Relaxed structures: F-43m GaAs(110) on Pnma LaRhO3(001)

2 cells of GaAs(110) on 1 of LaRhO3(001), with [001] along [100]; the film is strained by +1.3% and −1.4% in the plane and −0.1% along its normal. The learned potential PET-MAD placed the film on the substrate, for up to three pairs of terminations. DFT then relaxed up to 6 Å on each side of the interface, with the rest of the substrate held and the rest of the film rigid, and the same atoms of each slab alone.

The interface (24 As, 24 Ga, 16 La, 48 O and 16 Rh atoms), relaxed in r2SCAN+rVV10:
128
Lattice="5.7208 0 0 0 7.8813 0 0 0 60.48" pbc="T T F"
O 0.982 4.111 7.935
O 0.984 7.739 7.932
O 2.727 1.978 8.449
La 5.539 5.925 8.734
La 0.284 1.984 8.751
Rh 2.677 0.033 8.949
Rh 2.677 3.927 8.952
O 3.069 5.92 9.15
O 4.553 0.377 9.903
O 4.543 3.576 9.906
O 1.717 3.548 10.64
O 1.75 0.349 10.665
O 0.168 5.913 11.029
La 3.262 1.971 11.502
Rh 5.713 0.002 11.58
Rh 5.709 3.942 11.581
La 2.562 5.909 11.627
O 5.594 1.973 12.144
O 3.999 4.339 12.674
O 4.007 7.477 12.677
O 1.146 4.331 13.273
O 1.146 7.491 13.273
O 2.73 1.97 13.813
La 5.374 5.911 14.267
Rh 2.86 0 14.35
La 0.347 1.97 14.433
Rh 2.86 3.941 14.35
O 2.991 5.911 14.887
O 4.575 0.39 15.428
O 4.575 3.55 15.428
O 1.715 0.39 16.029
O 1.715 3.55 16.029
O 0.131 5.911 16.57
La 3.208 1.97 17.024
Rh 0 0 17.107
Rh 0 3.941 17.107
La 2.513 5.911 17.19
O 5.59 1.97 17.644
O 4.006 4.331 18.185
O 4.006 7.491 18.185
O 1.146 4.331 18.786
O 1.146 7.491 18.786
O 2.73 1.97 19.327
La 5.374 5.911 19.781
Rh 2.86 0 19.864
La 0.347 1.97 19.947
Rh 2.86 3.941 19.864
O 2.991 5.911 20.401
O 4.575 0.39 20.941
O 4.575 3.55 20.941
O 1.715 0.39 21.543
O 1.715 3.55 21.543
O 0.131 5.911 22.084
La 3.208 1.97 22.538
Rh 0 0 22.621
Rh 0 3.941 22.621
La 2.513 5.911 22.703
O 5.59 1.97 23.157
O 4.006 4.331 23.698
O 4.006 7.491 23.698
O 1.144 4.307 24.3
O 1.144 7.515 24.3
O 2.717 1.97 24.829
La 5.387 5.911 25.252
Rh 2.877 0.031 25.374
Rh 2.877 3.909 25.373
La 0.322 1.97 25.496
O 3.025 5.911 25.83
O 4.536 0.407 26.497
O 4.536 3.532 26.497
O 1.774 0.44 27.079
O 1.774 3.499 27.079
O 0.239 5.91 27.539
La 2.618 5.91 28.078
La 3.12 1.969 28.226
Rh 0.047 3.989 28.181
Rh 0.046 7.83 28.181
O 5.427 1.969 28.723
O 4.111 4.464 29.245
O 4.111 7.355 29.245
Ga 4.887 5.909 30.406
As 0.986 4.15 30.504
As 0.986 7.668 30.504
Ga 5.701 1.969 30.65
As 3.882 1.967 32.312
Ga 2.507 3.958 32.406
Ga 2.507 7.857 32.407
As 3.856 5.908 32.561
As 1.021 0.034 34.365
Ga 5.262 1.967 34.358
As 1.022 3.9 34.365
Ga 5.379 5.908 34.431
As 3.882 1.967 36.368
Ga 2.444 3.937 36.368
As 3.882 5.908 36.368
Ga 2.444 7.878 36.368
Ga 5.305 1.967 38.363
As 1.022 3.938 38.363
Ga 5.305 5.907 38.363
As 1.022 7.878 38.363
As 3.882 1.967 40.358
Ga 2.444 3.937 40.358
As 3.882 5.908 40.358
Ga 2.444 7.878 40.358
Ga 5.305 1.967 42.353
As 1.022 3.938 42.353
Ga 5.305 5.907 42.353
As 1.022 7.878 42.353
As 3.882 1.967 44.349
Ga 2.444 3.937 44.349
As 3.882 5.908 44.349
Ga 2.444 7.878 44.349
Ga 5.305 1.967 46.344
As 1.022 3.938 46.344
Ga 5.305 5.907 46.344
As 1.022 7.878 46.344
Ga 2.459 3.936 48.32
Ga 2.459 7.877 48.32
As 3.908 1.966 48.353
As 3.908 5.907 48.353
As 1.012 3.933 50.314
As 1.012 7.874 50.314
Ga 5.289 1.963 50.416
Ga 5.289 5.904 50.416
Ga 2.852 3.929 51.882
Ga 2.852 7.87 51.882
As 4.059 1.958 52.561
As 4.059 5.899 52.561

The strained slab of F-43m GaAs(110) alone (24 As and 24 Ga atoms), relaxed in r2SCAN+rVV10:
48
Lattice="5.7208 0 0 0 7.8813 0 0 0 35.84" pbc="T T F"
As 1.217 3.933 6.714
As 1.217 7.873 6.713
Ga 0.015 1.962 7.401
Ga 0.015 5.903 7.401
Ga 2.447 3.934 8.857
Ga 2.447 7.874 8.857
As 3.893 1.963 8.958
As 3.892 5.904 8.958
As 1.066 3.934 10.916
As 1.067 7.874 10.916
Ga 5.339 1.963 10.955
Ga 5.34 5.904 10.955
As 3.907 1.963 12.93
Ga 2.468 3.932 12.93
As 3.907 5.903 12.93
Ga 2.468 7.873 12.93
Ga 5.329 1.962 14.925
As 1.046 3.933 14.925
Ga 5.329 5.902 14.925
As 1.046 7.874 14.925
As 3.907 1.963 16.921
Ga 2.468 3.932 16.921
As 3.907 5.903 16.921
Ga 2.468 7.873 16.921
Ga 5.329 1.962 18.916
As 1.046 3.933 18.916
Ga 5.329 5.902 18.916
As 1.046 7.874 18.916
As 3.907 1.963 20.911
Ga 2.468 3.932 20.911
As 3.907 5.903 20.911
Ga 2.468 7.873 20.911
Ga 5.329 1.962 22.906
As 1.046 3.933 22.906
Ga 5.329 5.902 22.906
As 1.046 7.874 22.906
As 3.932 1.962 24.915
Ga 2.483 3.932 24.882
As 3.932 5.902 24.915
Ga 2.483 7.872 24.882
As 1.036 3.928 26.876
As 1.036 7.869 26.876
Ga 5.313 1.958 26.979
Ga 5.313 5.899 26.979
Ga 2.876 3.924 28.445
Ga 2.876 7.865 28.445
As 4.083 1.954 29.123
As 4.083 5.894 29.123
